Relaxed surfaces of Mg3RuO6 (R-3)

Miller indices refer to the conventional cell with roughly a = 8.7 Å, c = 10.2 Å. A slab's termination, or an adsorbate's site, needn't be the most stable one. Unless it was free, the lattice is the bulk crystal's, which may come from another functional.

A (11-20) slab (12 Mg, 24 O and 4 Ru atoms, net moment 8 μB), relaxed in r2SCAN with the first 15 atoms held:
40
Lattice="5.9795 0 0 -0.2836 8.3506 0 0 0 22.8904" pbc="T T F"
Ru 2.99 0 9.897
Ru -0.142 4.175 9.897
O 4.036 3.992 10.51
O 0.915 8.32 10.547
Mg 5.371 7.004 10.684
O 0.211 2.522 10.789
O 3.192 6.767 10.838
Mg 2.408 4.947 11.217
O 0.382 5.23 11.402
O 3.434 0.949 11.488
Mg 4.415 2.635 12.005
Mg 1.423 1.54 12.067
O 2.404 3.226 12.583
O 5.172 7.296 12.669
Mg 3.146 7.579 12.854
O 3.139 4.976 7.382
Mg 1.43 5.626 8.026
Mg 4.03 6.571 8.063
O 5.393 3.061 8.428
O 2.231 7.341 8.374
Mg 3.351 3.389 8.587
O 5.622 5.849 8.876
O 2.494 1.572 8.975
O 4.537 8.313 9.143
Mg 0.323 1.339 9.214
O 1.692 4.268 9.423
O 5.651 1.632 13.256
O 2.35 5.763 13.269
Mg 0.202 5.557 13.378
O 1.811 0.272 13.547
O 4.649 4.266 13.594
Ru 2.791 4.124 14.134
Ru 5.648 8.325 14.3
O 1.101 4.055 14.845
O 3.888 8.345 14.78
Mg 5.497 2.822 14.867
O 0.285 6.858 15.012
Mg 2.513 1.087 15.192
O 3.489 2.772 15.303
O 0.534 1.18 15.65

A (11-20) slab (12 Mg, 24 O and 4 Ru atoms, net moment 8 μB), relaxed in r2SCAN with the first 21 atoms held:
40
Lattice="5.9795 0 0 -0.2836 8.3506 0 0 0 22.8904" pbc="T T F"
O 3.139 4.976 6.132
Mg 1.43 5.626 6.776
Mg 4.03 6.571 6.813
O 2.231 7.341 7.124
O 5.393 3.061 7.178
Mg 3.351 3.389 7.337
O 5.622 5.849 7.626
O 2.494 1.572 7.725
O 4.537 8.313 7.893
Mg 0.323 1.339 7.964
O 1.692 4.268 8.173
Ru 2.99 0 8.647
Ru -0.142 4.175 8.647
O 4.036 3.992 9.26
O 0.915 8.32 9.297
Mg 5.371 7.004 9.434
O 0.211 2.522 9.539
O 3.192 6.767 9.588
Mg 2.408 4.947 9.967
O 3.434 0.949 10.238
O 0.382 5.23 10.152
Mg 4.514 2.486 10.619
Mg 1.38 1.485 10.809
O 2.633 3.212 11.365
O 5.154 7.372 11.509
Mg 3.124 7.606 11.614
O 2.354 5.765 11.949
O 5.689 1.812 12.072
Mg 0.275 5.745 12.166
O 1.805 0.314 12.317
Ru 2.872 4.147 12.88
O 4.637 4.656 12.9
Ru 5.922 0.067 13.121
O 4.171 0.059 13.571
Mg 5.547 2.909 13.74
O 1.256 4.174 13.655
O 0.339 6.986 13.854
Mg 2.503 1.101 13.976
O 3.517 2.751 14.027
O 0.56 1.287 14.47

A (11-20) slab (12 Mg, 24 O and 4 Ru atoms, net moment 8 μB), relaxed in r2SCAN with the first 21 atoms held:
40
Lattice="5.9795 0 0 -0.2836 8.3506 0 0 0 22.8904" pbc="T T F"
O 0.534 1.18 5.99
O 3.489 2.772 6.338
Mg 2.513 1.087 6.449
O 0.285 6.858 6.628
Mg 5.497 2.822 6.774
O 1.101 4.055 6.795
O 3.888 8.345 6.86
Ru 5.648 8.325 7.34
Ru 2.791 4.124 7.507
O 4.649 4.266 8.046
O 1.811 0.272 8.093
Mg 0.202 5.557 8.262
O 5.651 1.632 8.385
O 2.35 5.763 8.371
Mg 3.146 7.579 8.786
O 5.172 7.296 8.972
O 2.404 3.226 9.057
Mg 1.423 1.54 9.574
Mg 4.415 2.635 9.636
O 3.434 0.949 10.152
O 0.382 5.23 10.238
Mg 2.434 5.041 10.409
O 0.174 2.506 10.786
O 3.249 6.811 10.897
Mg 5.405 7.015 10.959
O 1.178 0.029 11.092
O 4.063 4.036 11.109
Ru -0.12 4.117 11.742
Ru 2.962 0.121 11.812
O 1.699 4.269 12.19
Mg 0.293 1.344 12.417
O 4.79 0.034 12.559
O 2.45 1.67 12.691
O 5.621 5.833 12.747
Mg 3.365 3.451 13.061
O 5.393 3.038 13.21
O 2.186 7.42 13.286
Mg 4.007 6.589 13.489
Mg 1.413 5.672 13.585
O 3.113 5.021 14.223

A (11-20) slab with H added as an adsorbate (1 H, 24 Mg, 48 O and 8 Ru atoms, net moment 17 μB), relaxed in r2SCAN with the first 42 atoms held:
81
Lattice="5.6959 8.3506 0 -6.2632 8.3506 0 0 0 22.8904" pbc="T T F"
O 0.534 1.18 5.99
O 0.25 9.531 5.99
O -2.774 11.123 6.338
O 3.205 11.123 6.338
Mg -3.75 9.437 6.449
Mg 2.23 9.437 6.449
O 0.285 6.858 6.628
O 0.002 15.208 6.628
Mg -0.482 2.822 6.774
O 1.101 4.055 6.795
Mg -0.766 11.173 6.774
O 0.817 12.406 6.795
O -2.092 8.345 6.86
O 3.888 8.345 6.86
Ru -0.332 8.325 7.34
Ru 5.648 8.325 7.34
Ru 2.791 4.124 7.507
Ru 2.507 12.474 7.507
O -1.331 4.266 8.046
O -1.614 12.616 8.046
O -4.452 8.622 8.093
O 1.528 8.622 8.093
Mg 0.202 5.557 8.262
Mg -0.082 13.908 8.262
O -0.328 1.632 8.385
O -3.629 5.763 8.371
O 2.35 5.763 8.371
O -0.612 9.983 8.385
Mg -2.834 7.579 8.786
Mg 3.146 7.579 8.786
O -0.808 7.296 8.972
O -1.091 15.646 8.972
O -3.86 11.577 9.057
O 2.12 11.577 9.057
Mg -1.564 2.635 9.636
Mg -4.841 9.891 9.574
Mg 1.139 9.891 9.574
Mg -1.848 10.986 9.636
O 0.382 5.23 10.238
O -2.829 9.3 10.152
O 3.15 9.3 10.152
O 0.099 13.581 10.238
Mg -3.55 5.016 10.417
Mg 2.432 5.047 10.432
O 0.196 2.527 10.782
O -0.112 10.844 10.794
O -2.74 6.796 10.884
Mg -0.832 15.358 10.932
O 3.286 6.794 10.985
Mg -0.585 7.024 10.961
O -1.938 4.001 11.129
O -5.093 8.377 11.074
O 0.9 8.381 11.106
O -2.219 12.367 11.101
Ru -0.131 4.125 11.729
Ru -0.404 12.457 11.735
Ru -3.313 8.441 11.797
Ru 2.674 8.515 11.819
O 1.407 12.585 12.212
O 1.72 4.327 12.251
Mg 0.311 1.367 12.42
Mg -0.018 9.699 12.441
O -1.485 8.374 12.558
O 4.505 8.443 12.551
O -0.389 5.847 12.73
O -3.858 9.987 12.697
O 2.135 10.022 12.744
O -0.646 14.172 12.763
Mg -2.927 11.716 12.919
Mg 3.094 11.809 13.086
O -0.574 3.051 13.223
O -0.931 11.377 13.219
Mg 3.991 6.636 13.312
O -3.809 7.401 13.278
O 2.202 7.416 13.344
Mg 1.364 5.721 13.549
Mg -1.988 6.592 13.503
Mg 1.134 13.999 13.585
O -2.863 5.03 14.258
O 3.132 4.998 14.316
H -2.783 13.171 15.192

A (11-20) slab with O2H added as an adsorbate (1 H, 24 Mg, 50 O and 8 Ru atoms, net moment 17.5 μB), relaxed in r2SCAN with the first 42 atoms held:
83
Lattice="5.6959 8.3506 0 -6.2632 8.3506 0 0 0 22.8904" pbc="T T F"
O 0.534 1.18 5.99
O 0.25 9.531 5.99
O -2.774 11.123 6.338
O 3.205 11.123 6.338
Mg -3.75 9.437 6.449
Mg 2.23 9.437 6.449
O 0.285 6.858 6.628
O 0.002 15.208 6.628
Mg -0.482 2.822 6.774
O 1.101 4.055 6.795
Mg -0.766 11.173 6.774
O 0.817 12.406 6.795
O -2.092 8.345 6.86
O 3.888 8.345 6.86
Ru -0.332 8.325 7.34
Ru 5.648 8.325 7.34
Ru 2.791 4.124 7.507
Ru 2.507 12.474 7.507
O -1.331 4.266 8.046
O -1.614 12.616 8.046
O -4.452 8.622 8.093
O 1.528 8.622 8.093
Mg 0.202 5.557 8.262
Mg -0.082 13.908 8.262
O -0.328 1.632 8.385
O -3.629 5.763 8.371
O 2.35 5.763 8.371
O -0.612 9.983 8.385
Mg -2.834 7.579 8.786
Mg 3.146 7.579 8.786
O -0.808 7.296 8.972
O -1.091 15.646 8.972
O -3.86 11.577 9.057
O 2.12 11.577 9.057
Mg -1.564 2.635 9.636
Mg -4.841 9.891 9.574
Mg 1.139 9.891 9.574
Mg -1.848 10.986 9.636
O 0.382 5.23 10.238
O -2.829 9.3 10.152
O 3.15 9.3 10.152
O 0.099 13.581 10.238
Mg 2.428 5.021 10.422
Mg -3.553 5.057 10.431
O 0.199 2.524 10.784
O 3.213 6.816 10.841
O -0.065 10.881 10.82
Mg -0.551 7.004 10.92
O -2.673 6.779 10.976
Mg -0.884 15.37 10.964
O -1.954 3.99 11.125
O -5.088 8.392 11.057
O 0.879 8.361 11.114
O -2.214 12.337 11.097
Ru -0.128 4.12 11.733
Ru 2.677 8.429 11.789
Ru -3.328 8.521 11.822
Ru -0.416 12.493 11.766
O 1.72 4.319 12.248
O 1.418 12.732 12.279
Mg 0.283 1.367 12.426
Mg -0.003 9.706 12.442
O 4.509 8.409 12.518
O -1.539 8.44 12.564
O -0.387 5.839 12.741
O -3.877 10.033 12.729
O 2.106 9.957 12.709
O -0.791 14.178 12.709
Mg 3.062 11.667 12.963
Mg -2.914 11.773 12.975
Mg -2.149 6.467 13.132
O -0.613 3.031 13.215
O -3.891 7.407 13.233
O -0.917 11.405 13.24
O 2.271 7.36 13.323
Mg 1.38 5.705 13.564
Mg 4.105 6.771 13.711
Mg 0.894 14.114 13.764
O -3.023 4.913 14.106
O 3.081 4.966 14.4
H -2.897 13.13 15.296
O -1.133 15.276 15.519
O -0.012 14.63 15.579

A (11-20) slab with O2H added as an adsorbate (1 H, 24 Mg, 50 O and 8 Ru atoms, net moment 15 μB), relaxed in r2SCAN with the first 42 atoms held:
83
Lattice="5.6959 8.3506 0 -6.2632 8.3506 0 0 0 22.8904" pbc="T T F"
O -2.841 4.976 6.132
O 3.139 4.976 6.132
Mg 1.43 5.626 6.776
Mg -1.949 6.571 6.813
Mg 4.03 6.571 6.813
Mg 1.146 13.977 6.776
O -3.748 7.341 7.124
O 2.231 7.341 7.124
O -0.586 3.061 7.178
O -0.87 11.411 7.178
Mg -2.912 11.74 7.337
Mg 3.067 11.74 7.337
O -0.357 5.849 7.626
O -0.641 14.2 7.626
O -3.769 9.922 7.725
O 2.211 9.922 7.725
O -1.443 8.313 7.893
O 4.537 8.313 7.893
Mg 0.323 1.339 7.964
Mg 0.04 9.689 7.964
O 1.692 4.268 8.173
O 1.408 12.619 8.173
Ru -0.142 4.175 8.647
Ru -3.273 8.351 8.647
Ru 2.706 8.351 8.647
Ru -0.425 12.526 8.647
O -1.943 3.992 9.26
O -5.064 8.32 9.297
O 0.915 8.32 9.297
O -2.227 12.342 9.26
Mg -0.608 7.004 9.434
Mg -0.892 15.355 9.434
O 0.211 2.522 9.539
O -0.072 10.873 9.539
O -2.787 6.767 9.588
O 3.192 6.767 9.588
Mg -3.571 4.947 9.967
Mg 2.408 4.947 9.967
O 0.382 5.23 10.152
O -2.829 9.3 10.238
O 3.15 9.3 10.238
O 0.099 13.581 10.152
Mg -1.469 2.479 10.615
Mg 1.094 9.8 10.804
Mg -4.852 9.914 10.845
Mg -1.794 10.986 10.769
O -3.722 11.586 11.34
O 2.33 11.542 11.359
O -0.844 7.318 11.529
O -1.127 15.681 11.489
Mg -2.887 7.559 11.606
Mg 3.114 7.595 11.611
O -3.677 5.725 11.951
O 2.371 5.778 11.975
O -0.322 1.761 12.054
O -0.582 9.977 12.065
Mg -0.098 13.977 12.104
Mg 0.301 5.649 12.184
O -4.492 8.611 12.311
O 1.525 8.619 12.319
O -1.502 12.527 12.264
Ru -3.377 12.531 12.934
Ru 2.561 12.468 12.884
O -1.407 4.671 12.95
Ru -0.375 8.361 13.122
Ru 5.638 8.36 13.089
O 1.146 4.043 13.481
O -2.128 8.31 13.596
O 3.906 8.41 13.57
Mg -0.455 2.843 13.722
Mg -0.76 11.264 13.707
O 0.996 12.482 13.729
O 0.348 6.954 13.846
O -0.058 15.19 13.824
Mg -3.769 9.412 13.965
Mg 2.198 9.41 13.968
O 3.224 11.045 14.002
O -2.782 11.06 13.988
O 3.656 5.378 14.263
O 0.225 9.595 14.442
O 0.557 1.198 14.456
H -0.853 13.998 14.793
O -1.47 13.23 14.906

A (11-20) slab with O2H added as an adsorbate (1 H, 24 Mg, 50 O and 8 Ru atoms, net moment 15 μB), relaxed in r2SCAN with the first 42 atoms held:
83
Lattice="5.6959 8.3506 0 -6.2632 8.3506 0 0 0 22.8904" pbc="T T F"
O -2.841 4.976 6.132
O 3.139 4.976 6.132
Mg 1.43 5.626 6.776
Mg -1.949 6.571 6.813
Mg 4.03 6.571 6.813
Mg 1.146 13.977 6.776
O -3.748 7.341 7.124
O 2.231 7.341 7.124
O -0.586 3.061 7.178
O -0.87 11.411 7.178
Mg -2.912 11.74 7.337
Mg 3.067 11.74 7.337
O -0.357 5.849 7.626
O -0.641 14.2 7.626
O -3.769 9.922 7.725
O 2.211 9.922 7.725
O -1.443 8.313 7.893
O 4.537 8.313 7.893
Mg 0.323 1.339 7.964
Mg 0.04 9.689 7.964
O 1.692 4.268 8.173
O 1.408 12.619 8.173
Ru -0.142 4.175 8.647
Ru -3.273 8.351 8.647
Ru 2.706 8.351 8.647
Ru -0.425 12.526 8.647
O -1.943 3.992 9.26
O -5.064 8.32 9.297
O 0.915 8.32 9.297
O -2.227 12.342 9.26
Mg -0.608 7.004 9.434
Mg -0.892 15.355 9.434
O 0.211 2.522 9.539
O -0.072 10.873 9.539
O -2.787 6.767 9.588
O 3.192 6.767 9.588
Mg -3.571 4.947 9.967
Mg 2.408 4.947 9.967
O 0.382 5.23 10.152
O -2.829 9.3 10.238
O 3.15 9.3 10.238
O 0.099 13.581 10.152
Mg -1.473 2.481 10.608
Mg -1.769 10.92 10.719
Mg 1.097 9.815 10.801
Mg -4.867 9.879 10.835
O 2.328 11.547 11.367
O -0.836 7.309 11.52
O -3.604 11.45 11.538
O -1.121 15.693 11.504
Mg -2.868 7.559 11.6
Mg 3.14 7.652 11.58
O 2.385 5.791 11.939
O -0.331 1.744 12.049
O -3.666 5.73 11.951
O -0.549 10.064 12.056
Mg -0.046 14.025 12.128
Mg 0.242 5.663 12.194
O -4.482 8.604 12.29
O 1.531 8.624 12.306
O -1.488 12.7 12.555
Ru 2.877 4.311 12.934
Ru 2.563 12.468 12.894
O -1.418 4.684 12.973
Ru -0.347 8.373 13.108
Ru 5.647 8.366 13.111
O 1.11 4.11 13.485
O -2.109 8.408 13.54
O 3.904 8.373 13.592
Mg -0.446 2.872 13.697
Mg -0.607 11.236 13.665
O 0.368 6.96 13.846
O 1.014 12.523 13.769
O -0.009 15.254 13.84
Mg -3.747 9.479 13.87
Mg 2.219 9.39 13.979
O 3.231 11.036 13.99
O -2.703 11.138 14.312
O 0.592 1.25 14.43
O 0.279 9.6 14.459
O 3.268 5.575 14.662
H -2.889 11.503 15.189
O 3.353 5.125 15.817

A (11-20) slab with O2H added as an adsorbate (1 H, 24 Mg, 50 O and 8 Ru atoms, net moment 15 μB), relaxed in r2SCAN with the first 42 atoms held:
83
Lattice="5.6959 8.3506 0 -6.2632 8.3506 0 0 0 22.8904" pbc="T T F"
O 0.534 1.18 5.99
O 0.25 9.531 5.99
O -2.774 11.123 6.338
O 3.205 11.123 6.338
Mg -3.75 9.437 6.449
Mg 2.23 9.437 6.449
O 0.285 6.858 6.628
O 0.002 15.208 6.628
Mg -0.482 2.822 6.774
O 1.101 4.055 6.795
Mg -0.766 11.173 6.774
O 0.817 12.406 6.795
O -2.092 8.345 6.86
O 3.888 8.345 6.86
Ru -0.332 8.325 7.34
Ru 5.648 8.325 7.34
Ru 2.791 4.124 7.507
Ru 2.507 12.474 7.507
O -1.331 4.266 8.046
O -1.614 12.616 8.046
O -4.452 8.622 8.093
O 1.528 8.622 8.093
Mg 0.202 5.557 8.262
Mg -0.082 13.908 8.262
O -0.328 1.632 8.385
O -3.629 5.763 8.371
O 2.35 5.763 8.371
O -0.612 9.983 8.385
Mg -2.834 7.579 8.786
Mg 3.146 7.579 8.786
O -0.808 7.296 8.972
O -1.091 15.646 8.972
O -3.86 11.577 9.057
O 2.12 11.577 9.057
Mg -1.564 2.635 9.636
Mg -4.841 9.891 9.574
Mg 1.139 9.891 9.574
Mg -1.848 10.986 9.636
O 0.382 5.23 10.238
O -2.829 9.3 10.152
O 3.15 9.3 10.152
O 0.099 13.581 10.238
Mg 2.432 5.018 10.416
Mg -3.552 5.073 10.425
O 0.188 2.529 10.794
O 3.201 6.82 10.83
O -0.053 10.9 10.807
Mg -0.545 7.001 10.91
O -2.669 6.79 10.976
Mg -0.896 15.389 10.962
O -1.951 4.015 11.121
O 0.883 8.348 11.132
O -5.095 8.412 11.062
O -2.213 12.332 11.1
Ru -0.131 4.129 11.75
Ru 2.695 8.41 11.808
Ru -3.331 8.562 11.833
Ru -0.411 12.513 11.77
O 1.7 4.326 12.229
O 1.412 12.761 12.282
Mg 0.267 1.371 12.433
Mg 0.025 9.713 12.422
O 4.507 8.394 12.528
O -1.554 8.483 12.559
O -0.821 14.162 12.641
O -0.402 5.852 12.746
O 2.122 9.975 12.679
O -3.876 10.076 12.716
Mg 3.03 11.692 12.965
Mg -2.904 11.829 13.033
Mg -2.2 6.435 13.065
O -0.638 3.044 13.218
O -3.903 7.432 13.198
O -0.889 11.414 13.215
O 2.287 7.396 13.344
Mg 1.367 5.737 13.581
Mg 4.139 6.708 13.852
Mg 0.784 14.227 13.888
O -3.101 4.951 14.097
O 3.062 5.021 14.277
O -0.558 15.228 15.143
O -0.379 13.813 15.584
H -0.057 13.943 16.484

A (11-20) slab (24 Mg, 48 O and 8 Ru atoms, net moment 16 μB), relaxed in r2SCAN with the first 42 atoms held:
80
Lattice="5.6959 8.3506 0 -6.2632 8.3506 0 0 0 22.8904" pbc="T T F"
O 0.534 1.18 5.99
O 0.25 9.531 5.99
O -2.774 11.123 6.338
O 3.205 11.123 6.338
Mg -3.75 9.437 6.449
Mg 2.23 9.437 6.449
O 0.285 6.858 6.628
O 0.002 15.208 6.628
Mg -0.482 2.822 6.774
O 1.101 4.055 6.795
Mg -0.766 11.173 6.774
O 0.817 12.406 6.795
O -2.092 8.345 6.86
O 3.888 8.345 6.86
Ru -0.332 8.325 7.34
Ru 5.648 8.325 7.34
Ru 2.791 4.124 7.507
Ru 2.507 12.474 7.507
O -1.331 4.266 8.046
O -1.614 12.616 8.046
O -4.452 8.622 8.093
O 1.528 8.622 8.093
Mg 0.202 5.557 8.262
Mg -0.082 13.908 8.262
O -0.328 1.632 8.385
O -3.629 5.763 8.371
O 2.35 5.763 8.371
O -0.612 9.983 8.385
Mg -2.834 7.579 8.786
Mg 3.146 7.579 8.786
O -0.808 7.296 8.972
O -1.091 15.646 8.972
O -3.86 11.577 9.057
O 2.12 11.577 9.057
Mg -1.564 2.635 9.636
Mg -4.841 9.891 9.574
Mg 1.139 9.891 9.574
Mg -1.848 10.986 9.636
O 0.382 5.23 10.238
O -2.829 9.3 10.152
O 3.15 9.3 10.152
O 0.099 13.581 10.238
Mg -3.547 5.043 10.405
Mg 2.434 5.04 10.409
O 0.175 2.504 10.786
O -0.108 10.856 10.788
O -2.73 6.809 10.898
O 3.248 6.809 10.896
Mg -0.575 7.017 10.961
Mg -0.858 15.362 10.959
O -1.918 4.034 11.109
O -5.082 8.378 11.092
O 0.898 8.377 11.088
O -2.196 12.388 11.107
Ru -0.12 4.116 11.74
Ru -0.402 12.466 11.745
Ru -3.299 8.471 11.812
Ru 2.68 8.469 11.81
O 1.702 4.267 12.189
O 1.414 12.624 12.188
Mg 0.294 1.343 12.418
Mg 0.015 9.691 12.416
O -1.469 8.384 12.556
O 4.509 8.38 12.56
O -0.358 5.83 12.747
O -3.81 10.02 12.694
O 2.166 10.021 12.689
O -0.643 14.181 12.75
Mg -2.902 11.803 13.064
Mg 3.086 11.795 13.061
O -0.584 3.035 13.21
O -0.87 11.387 13.21
O -3.791 7.42 13.29
O 2.185 7.417 13.283
Mg -1.974 6.585 13.484
Mg 4.008 6.591 13.493
Mg 1.413 5.669 13.584
Mg 1.129 14.027 13.587
O -2.87 5.013 14.219
O 3.115 5.024 14.227
